Relaxed structures: ScIn2AuO6

In ScIn2AuO6, every Sc atom was replaced by Al, Ga, La or Lu. Each began in the structure of ScIn2AuO6, and the atoms and the lattice relaxed within its symmetry.

ScIn2AuO6 (P-1), relaxed in optB88-vdW (VASP):
{"group": "P-1", "cell": {"a": 3.328, "b": 5.417, "c": 7.03, "alpha": 88.76, "beta": 78.79, "gamma": 89.65}, "sites": [["Au", "1a", 0, 0, 0], ["In", "2i", 0.3825, 0.5266, 0.7609], ["O", "2i", 0.1132, 0.1905, 0.2285], ["O", "2i", 0.1811, 0.6703, 0.0917], ["O", "2i", 0.4721, 0.2458, 0.5446], ["Sc", "1b", 0, 0, 0.5]]}

ScIn2AuO6 (P-1), relaxed in SCAN+rVV10 (VASP):
{"group": "P-1", "cell": {"a": 3.303, "b": 5.354, "c": 6.935, "alpha": 88.84, "beta": 78.7, "gamma": 89.64}, "sites": [["Au", "1a", 0, 0, 0], ["In", "2i", 0.381, 0.5277, 0.7622], ["O", "2i", 0.1163, 0.191, 0.2263], ["O", "2i", 0.1821, 0.6724, 0.092], ["O", "2i", 0.473, 0.248, 0.5441], ["Sc", "1b", 0, 0, 0.5]]}

ScIn2AuO6 (P-1), relaxed in HSE06 (our DFT code):
{"group": "P-1", "cell": {"a": 3.301, "b": 5.345, "c": 6.955, "alpha": 88.8, "beta": 78.91, "gamma": 89.44}, "sites": [["Au", "1a", 0, 0, 0], ["In", "2i", 0.3857, 0.5266, 0.7609], ["O", "2i", 0.1083, 0.191, 0.2265], ["O", "2i", 0.1767, 0.6728, 0.0944], ["O", "2i", 0.4719, 0.2478, 0.5436], ["Sc", "1b", 0, 0, 0.5]]}

ScIn2AuO6 (P-1), relaxed in r2SCAN0+SOC (our DFT code):
{"group": "P-1", "cell": {"a": 3.28, "b": 5.322, "c": 6.909, "alpha": 88.75, "beta": 78.66, "gamma": 89.55}, "sites": [["Au", "1a", 0, 0, 0], ["In", "2i", 0.3855, 0.5275, 0.7611], ["O", "2i", 0.1117, 0.1916, 0.2257], ["O", "2i", 0.1784, 0.6732, 0.0944], ["O", "2i", 0.4726, 0.2487, 0.5437], ["Sc", "1b", 0, 0, 0.5]]}

ScIn2AuO6 (P-1), relaxed in vdW-DF-cx (SIESTA):
{"group": "P-1", "cell": {"a": 3.331, "b": 5.419, "c": 6.987, "alpha": 88.85, "beta": 78.3, "gamma": 89.86}, "sites": [["Au", "1a", 0, 0, 0], ["In", "2i", 0.3765, 0.527, 0.7615], ["O", "2i", 0.1211, 0.1903, 0.2286], ["O", "2i", 0.1872, 0.6706, 0.089], ["O", "2i", 0.4726, 0.2443, 0.5438], ["Sc", "1b", 0, 0, 0.5]]}

AlIn2AuO6 (P-1), unstable to distortion according to a learned potential, relaxed in PBEsol (our DFT code):
{"group": "P-1", "cell": {"a": 3.186, "b": 5.29, "c": 6.824, "alpha": 94.54, "beta": 100.64, "gamma": 90.05}, "sites": [["Al", "1b", 0, 0, 0.5], ["Au", "1a", 0, 0, 0], ["In", "2i", 0.3856, 0.5344, 0.2503], ["O", "2i", 0.1028, 0.1632, 0.7584], ["O", "2i", 0.1856, 0.6623, 0.9099], ["O", "2i", 0.459, 0.2315, 0.4566]]}

AlIn2AuO6 (P-1), unstable to distortion according to a learned potential, relaxed in HSE06 (our DFT code):
{"group": "P-1", "cell": {"a": 3.185, "b": 5.272, "c": 6.812, "alpha": 85.21, "beta": 79.49, "gamma": 89.98}, "sites": [["Al", "1b", 0, 0, 0.5], ["Au", "1a", 0, 0, 0], ["In", "2i", 0.388, 0.5349, 0.749], ["O", "2i", 0.0973, 0.1622, 0.2413], ["O", "2i", 0.1815, 0.6628, 0.0937], ["O", "2i", 0.4565, 0.2329, 0.5424]]}

AlIn2AuO6 (P-1), unstable to distortion according to a learned potential, relaxed in r2SCAN0+SOC (our DFT code):
{"group": "P-1", "cell": {"a": 3.162, "b": 5.241, "c": 6.767, "alpha": 94.6, "beta": 100.76, "gamma": 90.22}, "sites": [["Al", "1b", 0, 0, 0.5], ["Au", "1a", 0, 0, 0], ["In", "2i", 0.3874, 0.5355, 0.2503], ["O", "2i", 0.0998, 0.163, 0.7585], ["O", "2i", 0.1853, 0.6637, 0.9075], ["O", "2i", 0.4573, 0.233, 0.4563]]}

In2GaAuO6 (P-1), relaxed in PBEsol (our DFT code):
{"group": "P-1", "cell": {"a": 3.236, "b": 5.327, "c": 6.857, "alpha": 85.69, "beta": 78.99, "gamma": 89.52}, "sites": [["Au", "1a", 0, 0, 0], ["Ga", "1b", 0, 0, 0.5], ["In", "2i", 0.3853, 0.5331, 0.7526], ["O", "2i", 0.1078, 0.1709, 0.2349], ["O", "2i", 0.1822, 0.6634, 0.0911], ["O", "2i", 0.4626, 0.2391, 0.5419]]}

In2GaAuO6 (P-1), relaxed in HSE06 (our DFT code):
{"group": "P-1", "cell": {"a": 3.231, "b": 5.308, "c": 6.855, "alpha": 85.56, "beta": 79.17, "gamma": 89.44}, "sites": [["Au", "1a", 0, 0, 0], ["Ga", "1b", 0, 0, 0.5], ["In", "2i", 0.388, 0.533, 0.7517], ["O", "2i", 0.1018, 0.1701, 0.2347], ["O", "2i", 0.1778, 0.6642, 0.0949], ["O", "2i", 0.4611, 0.24, 0.5409]]}

In2GaAuO6 (P-1), relaxed in r2SCAN0+SOC (our DFT code):
{"group": "P-1", "cell": {"a": 3.203, "b": 5.274, "c": 6.807, "alpha": 85.72, "beta": 78.95, "gamma": 89.73}, "sites": [["Au", "1a", 0, 0, 0], ["Ga", "1b", 0, 0, 0.5], ["In", "2i", 0.3876, 0.5338, 0.7522], ["O", "2i", 0.1045, 0.1705, 0.2351], ["O", "2i", 0.1815, 0.665, 0.0938], ["O", "2i", 0.4621, 0.2395, 0.5424]]}

LaIn2AuO6 (P-1), relaxed in PBEsol (our DFT code):
{"group": "P-1", "cell": {"a": 3.882, "b": 5.675, "c": 6.653, "alpha": 79.21, "beta": 73.11, "gamma": 81.22}, "sites": [["Au", "1a", 0, 0, 0], ["In", "2i", 0.32, 0.4516, 0.7647], ["La", "1b", 0, 0, 0.5], ["O", "2i", 0.1226, 0.2712, 0.1111], ["O", "2i", 0.1588, 0.7407, 0.2111], ["O", "2i", 0.468, 0.2673, 0.4739]]}

LaIn2AuO6 (P-1), relaxed in HSE06 (our DFT code):
{"group": "P-1", "cell": {"a": 3.886, "b": 5.686, "c": 6.665, "alpha": 95.69, "beta": 106.57, "gamma": 99.09}, "sites": [["Au", "1a", 0, 0, 0], ["In", "2i", 0.0817, 0.5502, 0.7635], ["La", "1f", 0.5, 0, 0.5], ["O", "2i", 0.0576, 0.27, 0.5267], ["O", "2i", 0.2245, 0.7288, 0.1086], ["O", "2i", 0.37, 0.257, 0.2096]]}

LaIn2AuO6 (P-1), relaxed in r2SCAN0+SOC (our DFT code):
{"group": "P-1", "cell": {"a": 3.859, "b": 5.658, "c": 6.625, "alpha": 95.64, "beta": 106.5, "gamma": 99.03}, "sites": [["Au", "1a", 0, 0, 0], ["In", "2i", 0.0814, 0.5498, 0.7638], ["La", "1f", 0.5, 0, 0.5], ["O", "2i", 0.0598, 0.2714, 0.5261], ["O", "2i", 0.2253, 0.7288, 0.1092], ["O", "2i", 0.3711, 0.2582, 0.2073]]}

LuIn2AuO6 (P-1), relaxed in PBEsol (our DFT code):
{"group": "P-1", "cell": {"a": 3.403, "b": 5.418, "c": 6.995, "alpha": 91.38, "beta": 101.64, "gamma": 90.07}, "sites": [["Au", "1a", 0, 0, 0], ["In", "2i", 0.3786, 0.4761, 0.2289], ["Lu", "1b", 0, 0, 0.5], ["O", "2i", 0.1134, 0.7935, 0.7767], ["O", "2i", 0.1829, 0.3205, 0.9112], ["O", "2i", 0.4745, 0.7461, 0.4501]]}

LuIn2AuO6 (P-1), relaxed in optB88-vdW (VASP):
{"group": "P-1", "cell": {"a": 3.427, "b": 5.471, "c": 7.114, "alpha": 88.25, "beta": 78.46, "gamma": 89.73}, "sites": [["Au", "1a", 0, 0, 0], ["In", "2i", 0.377, 0.4777, 0.7733], ["Lu", "1b", 0, 0, 0.5], ["O", "2i", 0.11, 0.7927, 0.2261], ["O", "2i", 0.1875, 0.3209, 0.086], ["O", "2i", 0.4745, 0.7478, 0.5549]]}

LuIn2AuO6 (P-1), relaxed in SCAN+rVV10 (VASP):
{"group": "P-1", "cell": {"a": 3.399, "b": 5.42, "c": 6.961, "alpha": 91.04, "beta": 101.84, "gamma": 90.39}, "sites": [["Au", "1a", 0, 0, 0], ["In", "2i", 0.3793, 0.4752, 0.23], ["Lu", "1b", 0, 0, 0.5], ["O", "2i", 0.1179, 0.7938, 0.7786], ["O", "2i", 0.1813, 0.3206, 0.9091], ["O", "2i", 0.4736, 0.7445, 0.4523]]}

LuIn2AuO6 (P-1), relaxed in HSE06 (our DFT code):
{"group": "P-1", "cell": {"a": 3.401, "b": 5.388, "c": 7.147, "alpha": 86.98, "beta": 78.82, "gamma": 89.46}, "sites": [["Au", "1a", 0, 0, 0], ["In", "2i", 0.3781, 0.48, 0.7804], ["Lu", "1b", 0, 0, 0.5], ["O", "2i", 0.0989, 0.7904, 0.2264], ["O", "2i", 0.1923, 0.3164, 0.0807], ["O", "2i", 0.4722, 0.7484, 0.5649]]}

LuIn2AuO6 (P-1), relaxed in r2SCAN0+SOC (our DFT code):
{"group": "P-1", "cell": {"a": 3.38, "b": 5.376, "c": 6.992, "alpha": 88.15, "beta": 78.3, "gamma": 89.91}, "sites": [["Au", "1a", 0, 0, 0], ["In", "2i", 0.3802, 0.4763, 0.7738], ["Lu", "1b", 0, 0, 0.5], ["O", "2i", 0.1096, 0.7916, 0.2228], ["O", "2i", 0.1862, 0.3182, 0.087], ["O", "2i", 0.4734, 0.7445, 0.5545]]}

LuIn2AuO6 (P-1), relaxed in vdW-DF-cx (SIESTA):
{"group": "P-1", "cell": {"a": 3.437, "b": 5.487, "c": 7.001, "alpha": 90.79, "beta": 102.24, "gamma": 90.1}, "sites": [["Au", "1a", 0, 0, 0], ["In", "2i", 0.3733, 0.4752, 0.2315], ["Lu", "1b", 0, 0, 0.5], ["O", "2i", 0.1244, 0.7942, 0.7776], ["O", "2i", 0.1838, 0.3224, 0.9091], ["O", "2i", 0.4758, 0.7467, 0.4553]]}

In2GaAuO6 (P-1), held on the lattice of ScIn2AuO6, relaxed in r2SCAN (our DFT code):
{"group": "P-1", "cell": {"a": 3.306, "b": 5.368, "c": 6.961, "alpha": 88.79, "beta": 78.67, "gamma": 89.56}, "sites": [["Au", "1a", 0, 0, 0], ["Ga", "1b", 0, 0, 0.5], ["In", "2i", 0.3867, 0.5302, 0.7577], ["O", "2i", 0.0972, 0.1771, 0.24], ["O", "2i", 0.1846, 0.6675, 0.0878], ["O", "2i", 0.4523, 0.2385, 0.5448]]}

In2GaAuO6 (P-1), held on the lattice of ScIn2AuO6, relaxed in PBEsol (our DFT code):
{"group": "P-1", "cell": {"a": 3.302, "b": 5.36, "c": 6.947, "alpha": 88.7, "beta": 78.81, "gamma": 89.51}, "sites": [["Au", "1a", 0, 0, 0], ["Ga", "1b", 0, 0, 0.5], ["In", "2i", 0.3867, 0.5301, 0.7574], ["O", "2i", 0.0991, 0.1767, 0.2388], ["O", "2i", 0.1825, 0.6676, 0.0876], ["O", "2i", 0.4572, 0.2385, 0.5433]]}

In2GaAuO6 (P-1), held on the lattice of ScIn2AuO6, relaxed in HSE06 (our DFT code):
{"group": "P-1", "cell": {"a": 3.301, "b": 5.345, "c": 6.955, "alpha": 88.8, "beta": 78.91, "gamma": 89.44}, "sites": [["Au", "1a", 0, 0, 0], ["Ga", "1b", 0, 0, 0.5], ["In", "2i", 0.3881, 0.5291, 0.7575], ["O", "2i", 0.092, 0.177, 0.2388], ["O", "2i", 0.1818, 0.6689, 0.089], ["O", "2i", 0.452, 0.2392, 0.544]]}

In2GaAuO6 (P-1), held on the lattice of ScIn2AuO6, relaxed in r2SCAN0+SOC (our DFT code):
{"group": "P-1", "cell": {"a": 3.28, "b": 5.322, "c": 6.909, "alpha": 88.76, "beta": 78.66, "gamma": 89.56}, "sites": [["Au", "1a", 0, 0, 0], ["Ga", "1b", 0, 0, 0.5], ["In", "2i", 0.3888, 0.5301, 0.7575], ["O", "2i", 0.0942, 0.1766, 0.2391], ["O", "2i", 0.1834, 0.6691, 0.0887], ["O", "2i", 0.4518, 0.239, 0.5449]]}
